Relaxed point defects in GeSi7 (Pmma)

Each is one defect in a periodic cell, named by the atoms that it adds and removes. Nearby atoms may have rearranged, and its site needn't be the most stable one. Unless it was free, the lattice is the bulk crystal's, which may come from another functional.

One Si vacancy (Ge16Si111, charge -1, atomic moments summing to 0.4 μB), loosely relaxed in r2SCAN:
127
Lattice="7.7343 -7.7367 0 -7.7343 -7.7367 0 0 0 -21.8801" pbc="T T T"
Ge 0.966 -11.998 -21.143
Ge -2.872 -11.631 -21.122
Ge 0.968 -7.815 -21.142
Ge -2.928 -7.714 -21.123
Ge 4.863 -7.713 -21.126
Ge -6.765 -7.34 -21.144
Ge -2.931 -3.893 -21.123
Ge 0.968 -3.788 -21.142
Si 0.967 -9.87 -19.753
Si 0.967 -1.734 -19.753
Si -2.9 -9.672 -19.748
Si 4.834 -9.67 -19.748
Si -3.045 -5.804 -19.68
Si 0.966 -5.802 -19.731
Si 4.977 -5.805 -19.679
Si -0.676 -13.539 -18.426
Si -0.961 -9.711 -18.394
Si 2.894 -9.71 -18.393
Si -4.84 -9.634 -18.394
Si -5.126 -5.804 -18.426
Si -1.015 -5.803 -18.419
Si 2.946 -5.803 -18.419
Si -0.961 -1.896 -18.393
Si -0.966 -7.742 -17.064
Si 2.897 -7.742 -17.064
Si -0.966 -3.864 -17.063
Si 2.897 -3.864 -17.062
Si -0.96 -11.644 -17.037
Si 2.888 -11.644 -17.039
Si -4.845 -7.7 -17.039
Si 6.775 -7.698 -17.039
Si -2.902 -11.603 -15.695
Si 0.964 -11.586 -15.674
Si -6.77 -7.755 -15.675
Si -2.901 -7.739 -15.697
Si 0.965 -7.739 -15.7
Si 4.832 -7.739 -15.697
Si -2.902 -3.866 -15.697
Si 0.965 -3.866 -15.699
Si 0.965 -13.539 -14.339
Si -2.902 -9.67 -14.335
Si 0.964 -9.662 -14.322
Si 4.832 -9.671 -14.335
Si -2.895 -5.802 -14.345
Si 0.965 -5.803 -14.346
Si 4.826 -5.803 -14.343
Si 0.965 -1.942 -14.323
Si -0.97 -13.539 -12.984
Si -4.832 -9.675 -12.972
Si -0.971 -9.666 -12.971
Si 2.901 -9.667 -12.972
Si -4.833 -5.802 -12.985
Si -0.967 -5.803 -12.982
Si 2.897 -5.802 -12.981
Si -0.971 -1.938 -12.972
Si -0.969 -11.608 -11.625
Si 2.901 -11.608 -11.625
Si -4.834 -7.733 -11.626
Si -0.972 -7.732 -11.62
Si 2.903 -7.733 -11.621
Si 6.765 -7.734 -11.625
Si -0.972 -3.872 -11.621
Si 2.903 -3.872 -11.62
Si -2.899 -11.606 -10.263
Si 0.966 -11.608 -10.269
Si -6.769 -7.734 -10.269
Si -2.905 -7.735 -10.262
Si 0.965 -7.738 -10.266
Si 4.835 -7.735 -10.262
Si -2.904 -3.87 -10.263
Si 0.965 -3.867 -10.267
Si 0.966 -13.539 -8.911
Si -2.9 -9.671 -8.911
Si 0.967 -9.674 -8.916
Si 4.834 -9.671 -8.911
Si -2.903 -5.802 -8.907
Si 0.966 -5.802 -8.913
Si 4.835 -5.802 -8.907
Si 0.967 -1.93 -8.916
Si -4.836 -9.667 -7.556
Si -0.964 -9.675 -7.556
Si 2.898 -9.675 -7.556
Si -0.966 -5.802 -7.553
Si 2.899 -5.802 -7.553
Si -0.964 -1.93 -7.557
Si -0.966 -13.539 -7.55
Si -4.835 -5.802 -7.549
Si -0.967 -11.604 -6.195
Si 2.901 -11.603 -6.195
Si -4.832 -7.738 -6.196
Si -0.961 -7.741 -6.204
Si 2.894 -7.741 -6.204
Si 6.766 -7.738 -6.196
Si -0.959 -3.864 -6.204
Si 2.895 -3.863 -6.203
Si -2.91 -11.6 -4.846
Si 0.967 -11.605 -4.837
Si -6.767 -7.736 -4.838
Si -2.889 -7.741 -4.846
Si 0.967 -7.737 -4.837
Si 4.823 -7.741 -4.847
Si -2.888 -3.862 -4.847
Si 0.967 -3.87 -4.835
Si 0.968 -13.54 -3.483
Si -2.899 -9.671 -3.477
Si 0.967 -9.669 -3.477
Si 4.835 -9.67 -3.476
Si -2.873 -5.801 -3.506
Si 0.967 -5.804 -3.474
Si 4.809 -5.803 -3.505
Si 0.968 -1.936 -3.478
Si -1.001 -13.54 -2.17
Si -4.796 -5.802 -2.17
Si -4.837 -9.671 -2.121
Si -0.962 -9.672 -2.119
Si 2.897 -9.67 -2.121
Si -0.962 -5.801 -2.116
Si 2.896 -5.802 -2.117
Si -0.961 -1.936 -2.121
Ge -0.952 -11.634 -0.737
Ge 2.883 -11.631 -0.738
Ge -4.848 -7.709 -0.739
Ge -0.981 -7.742 -0.706
Ge 2.915 -7.741 -0.706
Ge 6.785 -7.712 -0.739
Ge -0.983 -3.863 -0.704
Ge 2.917 -3.863 -0.707

One Si vacancy (Ge16Si111, charge -3, atomic moments summing to 0.5 μB), loosely relaxed in r2SCAN:
127
Lattice="7.7343 -7.7367 0 -7.7343 -7.7367 0 0 0 -21.8801" pbc="T T T"
Ge -2.87 -11.63 -21.133
Ge 0.968 -7.788 -21.128
Ge -2.931 -7.713 -21.131
Ge 4.871 -7.711 -21.131
Ge -2.932 -3.894 -21.131
Ge 0.966 -3.815 -21.127
Ge 0.965 -12.026 -20.944
Ge -6.754 -7.306 -20.936
Si 0.964 -9.809 -19.762
Si -2.903 -9.672 -19.753
Si 4.832 -9.671 -19.754
Si 0.966 -1.792 -19.762
Si -3.017 -5.804 -19.676
Si 0.965 -5.802 -19.733
Si 4.945 -5.801 -19.676
Si -0.658 -13.538 -18.569
Si -5.154 -5.809 -18.577
Si -0.961 -9.698 -18.399
Si 2.891 -9.699 -18.4
Si -4.843 -9.646 -18.398
Si -1.003 -5.802 -18.427
Si 2.93 -5.805 -18.427
Si -0.961 -1.907 -18.4
Si -0.963 -11.676 -17.1
Si 2.889 -11.68 -17.104
Si -4.843 -7.667 -17.1
Si -0.974 -7.74 -17.064
Si 2.901 -7.741 -17.064
Si 6.772 -7.666 -17.1
Si -0.975 -3.865 -17.064
Si 2.904 -3.868 -17.064
Si -2.882 -11.609 -15.717
Si 0.964 -11.602 -15.723
Si -6.77 -7.742 -15.723
Si -2.923 -7.733 -15.718
Si 0.964 -7.738 -15.709
Si 4.851 -7.734 -15.719
Si -2.925 -3.874 -15.72
Si 0.964 -3.869 -15.71
Si 0.965 -13.54 -14.365
Si -2.902 -9.671 -14.363
Si 0.964 -9.677 -14.355
Si 4.832 -9.672 -14.364
Si -2.9 -5.803 -14.355
Si 0.965 -5.803 -14.352
Si 4.83 -5.804 -14.355
Si 0.965 -1.93 -14.355
Si -0.966 -13.54 -12.996
Si -4.832 -9.671 -12.996
Si -0.971 -9.672 -12.995
Si 2.901 -9.671 -12.996
Si -4.837 -5.803 -12.997
Si -0.97 -5.802 -12.992
Si 2.901 -5.803 -12.991
Si -0.971 -1.935 -12.996
Si -0.967 -11.607 -11.636
Si 2.899 -11.606 -11.637
Si -4.836 -7.735 -11.636
Si -0.968 -7.738 -11.635
Si 2.899 -7.739 -11.635
Si 6.767 -7.736 -11.636
Si -0.968 -3.867 -11.635
Si 2.899 -3.867 -11.636
Si -2.901 -11.605 -10.273
Si 0.966 -11.608 -10.274
Si -6.769 -7.735 -10.274
Si -2.902 -7.737 -10.273
Si 0.965 -7.739 -10.272
Si 4.834 -7.736 -10.273
Si -2.903 -3.869 -10.273
Si 0.966 -3.866 -10.272
Si 0.968 -13.539 -8.913
Si -2.9 -9.671 -8.913
Si 0.967 -9.674 -8.913
Si 4.834 -9.671 -8.913
Si -2.901 -5.803 -8.913
Si 0.967 -5.803 -8.915
Si 4.835 -5.802 -8.913
Si 0.967 -1.931 -8.913
Si -4.834 -9.669 -7.55
Si -0.967 -5.803 -7.551
Si 2.901 -5.802 -7.55
Si -0.965 -13.539 -7.549
Si -0.966 -9.673 -7.55
Si 2.9 -9.673 -7.55
Si -4.834 -5.803 -7.548
Si -0.966 -1.933 -7.55
Si -0.966 -11.605 -6.187
Si 2.903 -11.605 -6.188
Si -4.834 -7.736 -6.187
Si -0.966 -7.738 -6.191
Si 2.901 -7.738 -6.19
Si 6.768 -7.736 -6.188
Si -0.965 -3.868 -6.191
Si 2.901 -3.867 -6.191
Si -2.903 -11.603 -4.825
Si 0.969 -11.602 -4.823
Si -6.768 -7.739 -4.821
Si -2.897 -7.738 -4.827
Si 0.967 -7.738 -4.826
Si 4.832 -7.739 -4.826
Si -2.896 -3.864 -4.825
Si 0.968 -3.867 -4.826
Si 0.968 -13.538 -3.464
Si -2.898 -9.67 -3.458
Si 0.968 -9.667 -3.457
Si 4.836 -9.668 -3.455
Si -2.898 -5.802 -3.473
Si 0.968 -5.802 -3.465
Si 4.834 -5.804 -3.471
Si 0.967 -1.94 -3.456
Si -0.976 -13.54 -2.113
Si -4.832 -9.651 -2.099
Si -0.965 -9.689 -2.097
Si 2.902 -9.689 -2.097
Si -4.822 -5.8 -2.114
Si -0.965 -5.803 -2.109
Si 2.9 -5.804 -2.108
Si -0.965 -1.913 -2.093
Ge -0.884 -11.623 -0.677
Ge 2.818 -11.623 -0.676
Ge -4.912 -7.715 -0.679
Ge -0.978 -7.744 -0.703
Ge 2.916 -7.744 -0.701
Ge 6.86 -7.715 -0.671
Ge -0.979 -3.862 -0.704
Ge 2.911 -3.86 -0.705

One interstitial Ge atom (Ge17Si112, charge +2), relaxed in r2SCAN:
129
Lattice="7.7343 -7.7367 0 -7.7343 -7.7367 0 0 0 -21.8801" pbc="T T T"
Ge -4.84 -5.803 -21.181
Ge -2.907 -11.609 -21.144
Ge 0.895 -11.542 -21.143
Ge -6.838 -7.799 -21.144
Ge -2.834 -7.8 -21.143
Ge 0.969 -7.733 -21.144
Ge 4.828 -7.735 -21.145
Ge 0.97 -3.871 -21.145
Ge -2.832 -3.807 -21.148
Si 0.865 -13.54 -19.667
Si -2.897 -9.705 -19.712
Si 0.963 -9.638 -19.711
Si 4.837 -9.641 -19.714
Si -2.802 -5.802 -19.67
Si 0.985 -5.802 -19.748
Si 4.813 -5.804 -19.748
Si 0.962 -1.967 -19.712
Si -4.835 -9.681 -18.374
Si -0.967 -9.672 -18.364
Si 2.901 -9.661 -18.374
Si 2.899 -5.803 -18.38
Si -0.968 -1.936 -18.365
Si -1.053 -13.539 -18.314
Si -4.834 -5.802 -18.331
Si -0.884 -5.804 -18.316
Si -0.978 -11.591 -16.996
Si 2.9 -11.584 -17.009
Si -4.835 -7.758 -17.01
Si -0.959 -7.751 -16.997
Si 6.759 -7.751 -16.998
Si 2.9 -7.732 -17.02
Si -0.959 -3.856 -16.997
Si 2.899 -3.874 -17.02
Si -2.912 -11.602 -15.651
Si 0.963 -11.607 -15.657
Si -6.77 -7.735 -15.657
Si -2.9 -7.735 -15.657
Si 0.976 -7.741 -15.652
Si 4.824 -7.741 -15.653
Si -2.899 -3.871 -15.657
Si 0.976 -3.865 -15.652
Si 0.968 -13.539 -14.309
Si -2.906 -9.669 -14.307
Si 0.97 -9.673 -14.306
Si 4.829 -9.673 -14.308
Si -2.903 -5.803 -14.309
Si 0.968 -5.803 -14.309
Si 4.831 -5.803 -14.309
Si 0.97 -1.932 -14.307
Si -0.968 -13.539 -12.96
Si -4.835 -9.669 -12.955
Si -0.968 -9.671 -12.961
Si 2.9 -9.673 -12.955
Si -4.835 -5.803 -12.956
Si -0.967 -5.802 -12.959
Si 2.899 -5.803 -12.956
Si -0.968 -1.934 -12.961
Si -0.967 -11.605 -11.614
Si 2.9 -11.605 -11.611
Si -4.834 -7.738 -11.611
Si -0.967 -7.738 -11.614
Si 2.9 -7.738 -11.611
Si 6.767 -7.737 -11.614
Si -0.968 -3.868 -11.613
Si 2.9 -3.868 -11.611
Si -2.9 -11.605 -10.262
Si 0.967 -11.604 -10.263
Si -6.768 -7.738 -10.264
Si -2.901 -7.738 -10.262
Si 0.965 -7.737 -10.263
Si 4.834 -7.737 -10.262
Si -2.902 -3.868 -10.263
Si 0.966 -3.868 -10.263
Si 0.968 -13.54 -8.921
Si -2.9 -9.672 -8.915
Si 0.965 -9.67 -8.915
Si 4.834 -9.671 -8.915
Si -2.902 -5.803 -8.92
Si 0.966 -5.803 -8.918
Si 4.835 -5.803 -8.917
Si 0.965 -1.935 -8.915
Si -0.962 -13.539 -7.572
Si -4.834 -9.672 -7.565
Si -0.967 -9.671 -7.562
Si 2.899 -9.671 -7.565
Si -4.834 -5.802 -7.567
Si -0.971 -5.803 -7.572
Si 2.9 -5.803 -7.568
Si -0.967 -1.934 -7.562
Si -0.963 -11.611 -6.221
Si 2.899 -11.606 -6.219
Si -4.834 -7.736 -6.219
Si -0.972 -7.731 -6.221
Si 2.901 -7.736 -6.219
Si 6.772 -7.731 -6.222
Si -0.971 -3.875 -6.222
Si 2.899 -3.87 -6.219
Si -2.896 -11.617 -4.873
Si 0.969 -11.605 -4.865
Si -6.765 -7.736 -4.864
Si -2.904 -7.736 -4.864
Si 0.961 -7.727 -4.873
Si 4.839 -7.726 -4.873
Si -2.904 -3.869 -4.864
Si 0.96 -3.879 -4.872
Si 0.95 -13.539 -3.51
Si -2.882 -9.68 -3.532
Si 0.946 -9.662 -3.53
Si 4.852 -9.662 -3.532
Si -2.883 -5.803 -3.51
Si 0.972 -5.803 -3.509
Si 4.825 -5.803 -3.508
Si 0.947 -1.944 -3.531
Si -0.978 -13.54 -2.16
Si -4.834 -9.782 -2.231
Si -0.969 -9.671 -2.158
Si 2.899 -9.561 -2.231
Si -4.834 -5.803 -2.179
Si -0.957 -5.803 -2.158
Si -0.968 -1.933 -2.16
Si 2.898 -5.804 -2.15
Ge -1.005 -11.608 -0.768
Ge 2.898 -11.47 -0.81
Ge -4.834 -7.872 -0.81
Ge -0.935 -7.735 -0.767
Ge 6.732 -7.734 -0.768
Ge -0.93 -3.869 -0.77
Ge 2.899 -7.715 -0.737
Ge 2.899 -3.891 -0.738

One interstitial Ge atom (Ge17Si112, charge -2), loosely relaxed in r2SCAN:
129
Lattice="7.7343 -7.7367 0 -7.7343 -7.7367 0 0 0 -21.8801" pbc="T T T"
Ge 0.963 -7.722 -21.156
Ge 0.94 -3.9 -21.157
Ge -2.906 -11.612 -21.143
Ge 0.938 -11.541 -21.146
Ge -2.907 -7.755 -21.093
Ge 4.833 -7.757 -21.119
Ge -2.912 -3.872 -21.144
Ge -5.731 -7.858 -20.17
Si 0.956 -13.447 -19.662
Si -2.928 -9.715 -19.7
Si 4.811 -9.692 -19.723
Si 0.948 -9.612 -19.72
Si -2.921 -5.784 -19.718
Si 0.952 -5.813 -19.742
Si 4.825 -5.807 -19.739
Si 0.93 -2.104 -19.614
Si -0.99 -13.548 -18.372
Si -0.98 -9.678 -18.373
Si 2.885 -9.667 -18.371
Si -0.98 -5.806 -18.381
Si 2.894 -5.82 -18.384
Si -4.833 -9.786 -18.304
Si -4.834 -5.757 -18.341
Si -1.013 -1.972 -18.344
Si -4.858 -7.76 -17.071
Si -0.966 -11.614 -17.024
Si 2.934 -11.566 -16.992
Si 6.764 -7.751 -17.033
Si -0.989 -7.743 -17.029
Si 2.891 -7.744 -17.033
Si -0.985 -3.894 -17
Si 2.937 -3.945 -16.964
Si 0.976 -11.608 -15.671
Si -6.767 -7.747 -15.683
Si -2.931 -7.74 -15.676
Si 0.952 -7.745 -15.678
Si 4.83 -7.743 -15.67
Si 0.967 -3.89 -15.659
Si -2.873 -11.634 -15.631
Si -2.893 -3.865 -15.624
Si 0.966 -13.552 -14.33
Si -2.907 -9.677 -14.32
Si 0.96 -9.674 -14.322
Si 4.842 -9.668 -14.302
Si -2.913 -5.81 -14.311
Si 0.956 -5.821 -14.313
Si 4.849 -5.822 -14.298
Si 0.966 -1.94 -14.327
Si -0.955 -13.555 -12.959
Si -4.836 -9.676 -12.97
Si -0.971 -9.669 -12.968
Si 2.897 -9.675 -12.968
Si -4.84 -5.807 -12.966
Si -0.976 -5.813 -12.964
Si 2.9 -5.81 -12.968
Si -0.958 -1.926 -12.96
Si -0.969 -11.609 -11.623
Si 2.897 -11.608 -11.619
Si -4.838 -7.74 -11.622
Si -0.972 -7.74 -11.615
Si 2.898 -7.742 -11.617
Si 6.78 -7.739 -11.607
Si -0.97 -3.871 -11.622
Si 2.898 -3.873 -11.622
Si -2.904 -11.609 -10.263
Si 0.963 -11.606 -10.262
Si -6.763 -7.735 -10.262
Si -2.905 -7.74 -10.261
Si 0.963 -7.74 -10.265
Si 4.837 -7.741 -10.262
Si -2.903 -3.87 -10.264
Si 0.965 -3.869 -10.263
Si 0.965 -13.542 -8.916
Si -2.907 -9.674 -8.912
Si 0.96 -9.671 -8.918
Si 4.83 -9.673 -8.913
Si -2.906 -5.805 -8.915
Si 0.96 -5.806 -8.918
Si 4.832 -5.806 -8.914
Si 0.965 -1.925 -8.926
Si -0.965 -13.545 -7.563
Si -4.847 -9.665 -7.57
Si -0.969 -9.67 -7.561
Si 2.892 -9.677 -7.566
Si -4.838 -5.805 -7.563
Si -0.97 -5.809 -7.563
Si 2.895 -5.805 -7.565
Si -0.959 -1.925 -7.574
Si -0.967 -11.607 -6.216
Si 2.892 -11.61 -6.219
Si -4.844 -7.736 -6.207
Si -0.974 -7.74 -6.206
Si 2.888 -7.744 -6.213
Si 6.765 -7.737 -6.21
Si -0.962 -3.861 -6.234
Si 2.883 -3.86 -6.232
Si -2.921 -11.581 -4.893
Si -2.909 -7.726 -4.85
Si 4.822 -7.734 -4.861
Si -2.893 -3.856 -4.896
Si 0.961 -3.88 -4.859
Si 0.966 -11.613 -4.848
Si -6.775 -7.737 -4.842
Si 0.959 -7.747 -4.843
Si 4.773 -5.769 -3.558
Si 0.936 -13.544 -3.486
Si -2.907 -9.673 -3.511
Si 0.96 -9.681 -3.488
Si 4.813 -9.681 -3.522
Si -2.889 -5.765 -3.541
Si 0.951 -5.81 -3.49
Si 0.949 -1.949 -3.507
Si -1.064 -13.547 -2.211
Si -4.843 -9.742 -2.18
Si -4.812 -5.779 -2.196
Si -0.983 -5.827 -2.155
Si -0.995 -1.999 -2.181
Si -0.98 -9.678 -2.15
Si 2.903 -9.68 -2.141
Si 2.887 -5.815 -2.145
Ge -4.726 -7.778 -0.867
Ge -1.001 -11.621 -0.769
Ge 6.646 -7.799 -0.844
Ge 2.89 -11.609 -0.742
Ge -0.979 -7.752 -0.748
Ge 2.906 -7.746 -0.737
Ge -0.993 -3.903 -0.75
Ge 2.887 -3.895 -0.73
Ge 0.899 -14.354 -0.261

One interstitial Ge atom (Ge17Si112, charge -1, atomic moments summing to 0.3 μB), loosely relaxed in r2SCAN:
129
Lattice="7.7343 -7.7367 0 -7.7343 -7.7367 0 0 0 -21.8801" pbc="T T T"
Ge 0.977 -7.713 -21.152
Ge 0.939 -3.894 -21.159
Ge -2.906 -11.609 -21.143
Ge 0.936 -11.512 -21.148
Ge -2.863 -7.754 -21.092
Ge 4.835 -7.753 -21.125
Ge -2.909 -3.869 -21.143
Ge -5.664 -7.866 -20.231
Si 0.963 -13.431 -19.69
Si -2.915 -9.711 -19.699
Si 4.819 -9.686 -19.728
Si 0.955 -9.601 -19.715
Si -2.906 -5.785 -19.722
Si 0.962 -5.802 -19.742
Si 4.83 -5.807 -19.744
Si 0.944 -2.094 -19.625
Si -0.982 -13.553 -18.382
Si -0.972 -9.677 -18.368
Si 2.894 -9.674 -18.371
Si -4.83 -5.782 -18.355
Si -0.968 -5.804 -18.381
Si 2.902 -5.823 -18.383
Si -1.002 -1.966 -18.35
Si -4.827 -9.783 -18.301
Si -0.956 -11.619 -17.025
Si 2.928 -11.584 -16.997
Si -4.847 -7.764 -17.05
Si 6.767 -7.751 -17.03
Si -0.984 -7.74 -17.024
Si 2.898 -7.748 -17.031
Si -0.976 -3.89 -17.002
Si 2.939 -3.947 -16.961
Si 0.977 -11.613 -15.669
Si -6.766 -7.747 -15.676
Si -2.921 -7.742 -15.669
Si 0.959 -7.746 -15.676
Si 4.833 -7.743 -15.669
Si 0.969 -3.891 -15.657
Si -2.867 -11.641 -15.634
Si -2.891 -3.868 -15.633
Si 0.968 -13.551 -14.322
Si -2.903 -9.682 -14.32
Si 0.96 -9.679 -14.322
Si 4.84 -9.67 -14.305
Si -2.911 -5.812 -14.31
Si 0.956 -5.822 -14.312
Si 4.848 -5.827 -14.294
Si 0.968 -1.943 -14.324
Si -0.956 -13.557 -12.954
Si -4.835 -9.68 -12.968
Si -0.971 -9.675 -12.965
Si 2.896 -9.676 -12.967
Si -4.839 -5.81 -12.961
Si -0.976 -5.815 -12.96
Si 2.897 -5.812 -12.964
Si -0.96 -1.935 -12.961
Si -0.971 -11.612 -11.618
Si 2.894 -11.609 -11.617
Si -4.839 -7.745 -11.618
Si -0.975 -7.745 -11.613
Si 2.897 -7.745 -11.615
Si 6.772 -7.745 -11.607
Si -0.974 -3.874 -11.618
Si 2.895 -3.876 -11.617
Si -2.906 -11.609 -10.262
Si 0.96 -11.609 -10.263
Si -6.769 -7.739 -10.263
Si -2.908 -7.742 -10.261
Si 0.961 -7.741 -10.266
Si 4.832 -7.742 -10.26
Si -2.907 -3.876 -10.262
Si 0.96 -3.873 -10.264
Si 0.959 -13.544 -8.916
Si -2.912 -9.674 -8.912
Si 0.956 -9.673 -8.919
Si 4.825 -9.677 -8.914
Si -2.91 -5.809 -8.911
Si 0.958 -5.808 -8.916
Si 4.827 -5.807 -8.913
Si 0.956 -1.931 -8.925
Si -0.972 -13.545 -7.561
Si -4.854 -9.666 -7.572
Si -0.974 -9.671 -7.563
Si 2.886 -9.678 -7.567
Si -4.846 -5.809 -7.562
Si -0.974 -5.81 -7.561
Si 2.89 -5.808 -7.563
Si -0.97 -1.931 -7.57
Si -0.975 -11.606 -6.218
Si 2.886 -11.611 -6.22
Si -4.849 -7.739 -6.208
Si -0.981 -7.741 -6.205
Si 2.881 -7.747 -6.214
Si 6.758 -7.74 -6.209
Si -0.971 -3.865 -6.227
Si 2.875 -3.86 -6.234
Si -2.93 -11.584 -4.896
Si 0.958 -11.611 -4.857
Si -2.917 -7.726 -4.85
Si 4.814 -7.736 -4.865
Si -2.905 -3.86 -4.888
Si 0.955 -3.879 -4.861
Si -6.78 -7.736 -4.847
Si 0.953 -7.743 -4.845
Si 4.76 -5.77 -3.562
Si 0.926 -13.539 -3.496
Si -2.911 -9.672 -3.515
Si 0.959 -9.681 -3.494
Si 4.814 -9.679 -3.522
Si -2.912 -5.775 -3.527
Si 0.941 -5.806 -3.491
Si 0.947 -1.947 -3.51
Si -1.076 -13.542 -2.219
Si -4.848 -9.738 -2.177
Si -0.982 -9.677 -2.154
Si -4.847 -5.775 -2.169
Si -0.993 -5.823 -2.153
Si -0.993 -1.991 -2.178
Si 2.901 -9.671 -2.145
Si 2.877 -5.811 -2.144
Ge -1.002 -11.618 -0.769
Ge -4.705 -7.783 -0.85
Ge -0.956 -7.752 -0.751
Ge 6.654 -7.787 -0.842
Ge 2.89 -11.59 -0.734
Ge 2.911 -7.741 -0.739
Ge -0.992 -3.897 -0.749
Ge 2.886 -3.893 -0.728
Ge 0.892 -14.314 -0.243

One interstitial Si atom (Ge16Si113, charge -2), loosely relaxed in r2SCAN:
129
Lattice="7.7343 -7.7367 0 -7.7343 -7.7367 0 0 0 -21.8801" pbc="T T T"
Ge -6.923 -7.737 -21.308
Ge -2.872 -11.617 -21.15
Ge 0.914 -7.737 -21.155
Ge -2.872 -3.857 -21.15
Ge 0.988 -11.635 -21.126
Ge -3.006 -7.737 -21.068
Ge 4.811 -7.738 -21.149
Ge 0.988 -3.839 -21.127
Si 0.965 -13.574 -19.653
Si -2.885 -9.722 -19.699
Si 0.973 -9.671 -19.742
Si 4.85 -9.666 -19.736
Si -2.885 -5.753 -19.699
Si 0.974 -5.803 -19.742
Si 4.85 -5.808 -19.736
Si 0.965 -1.899 -19.654
Si -5.328 -7.736 -19.317
Si -0.945 -9.674 -18.368
Si 2.909 -9.63 -18.386
Si -0.944 -5.799 -18.368
Si 2.909 -5.844 -18.385
Si -0.976 -13.545 -18.341
Si -4.753 -9.868 -18.267
Si -4.752 -5.606 -18.266
Si -0.976 -1.929 -18.341
Si -0.966 -11.601 -17.012
Si -4.854 -7.738 -16.998
Si -0.959 -7.737 -17.031
Si 2.908 -7.737 -17.024
Si 6.764 -7.737 -17.003
Si -0.967 -3.872 -17.012
Si 2.907 -11.456 -16.947
Si 2.906 -4.017 -16.948
Si -2.892 -7.737 -15.668
Si 0.968 -7.736 -15.666
Si -2.885 -11.63 -15.632
Si 0.956 -11.583 -15.634
Si -6.779 -7.737 -15.645
Si 4.835 -7.736 -15.647
Si 0.956 -3.89 -15.634
Si -2.885 -3.844 -15.632
Si 0.974 -13.532 -14.319
Si -2.904 -9.678 -14.33
Si 0.957 -9.656 -14.307
Si 4.845 -9.652 -14.3
Si -2.905 -5.796 -14.33
Si 0.957 -5.817 -14.306
Si 4.846 -5.82 -14.299
Si 0.973 -1.942 -14.319
Si -0.955 -13.544 -12.955
Si -4.829 -9.673 -12.968
Si -0.977 -9.665 -12.961
Si 2.9 -9.67 -12.961
Si -4.83 -5.801 -12.967
Si -0.977 -5.808 -12.96
Si 2.9 -5.804 -12.961
Si -0.956 -1.93 -12.956
Si -0.97 -11.602 -11.625
Si 2.901 -11.606 -11.625
Si -4.835 -7.737 -11.634
Si -0.976 -7.737 -11.618
Si 2.898 -7.737 -11.623
Si 6.779 -7.737 -11.614
Si -0.97 -3.87 -11.625
Si 2.901 -3.868 -11.624
Si -2.902 -11.606 -10.267
Si 0.965 -11.607 -10.268
Si -6.762 -7.736 -10.269
Si -2.909 -7.737 -10.265
Si 0.962 -7.737 -10.27
Si 4.834 -7.737 -10.268
Si -2.902 -3.868 -10.267
Si 0.964 -3.867 -10.267
Si 0.965 -13.545 -8.927
Si -2.905 -9.672 -8.923
Si 0.962 -9.67 -8.927
Si 4.833 -9.671 -8.925
Si -2.905 -5.802 -8.923
Si 0.963 -5.804 -8.926
Si 4.832 -5.803 -8.925
Si 0.965 -1.928 -8.928
Si -0.968 -13.541 -7.571
Si -4.84 -9.664 -7.573
Si -0.97 -9.669 -7.569
Si 2.896 -9.669 -7.573
Si -4.84 -5.808 -7.573
Si -0.97 -5.804 -7.568
Si 2.896 -5.806 -7.571
Si -0.967 -1.933 -7.572
Si -0.975 -11.606 -6.227
Si 2.888 -11.609 -6.233
Si -4.838 -7.736 -6.221
Si -0.966 -7.736 -6.214
Si 2.894 -7.738 -6.22
Si 6.767 -7.737 -6.217
Si -0.975 -3.867 -6.227
Si 2.889 -3.865 -6.233
Si -2.917 -11.599 -4.883
Si 0.959 -11.6 -4.864
Si -6.767 -7.737 -4.858
Si -2.903 -7.737 -4.854
Si 0.967 -7.737 -4.851
Si 4.827 -7.736 -4.859
Si -2.918 -3.875 -4.883
Si 0.959 -3.874 -4.864
Si 0.967 -13.536 -3.513
Si -2.896 -9.681 -3.509
Si 0.96 -9.673 -3.495
Si 4.805 -9.69 -3.527
Si -2.896 -5.793 -3.509
Si 0.959 -5.801 -3.495
Si 4.805 -5.784 -3.526
Si 0.966 -1.939 -3.513
Si -0.994 -13.506 -2.204
Si -4.829 -9.686 -2.169
Si -4.828 -5.788 -2.168
Si -0.995 -1.969 -2.204
Si -0.971 -9.666 -2.143
Si 2.892 -9.675 -2.139
Si -0.971 -5.809 -2.143
Si 2.892 -5.799 -2.139
Ge 6.626 -7.738 -0.894
Ge -0.945 -11.611 -0.751
Ge -4.877 -7.737 -0.796
Ge -0.945 -3.863 -0.751
Ge 2.915 -11.61 -0.733
Ge -1.051 -7.737 -0.73
Ge 2.863 -7.737 -0.731
Ge 2.916 -3.864 -0.734
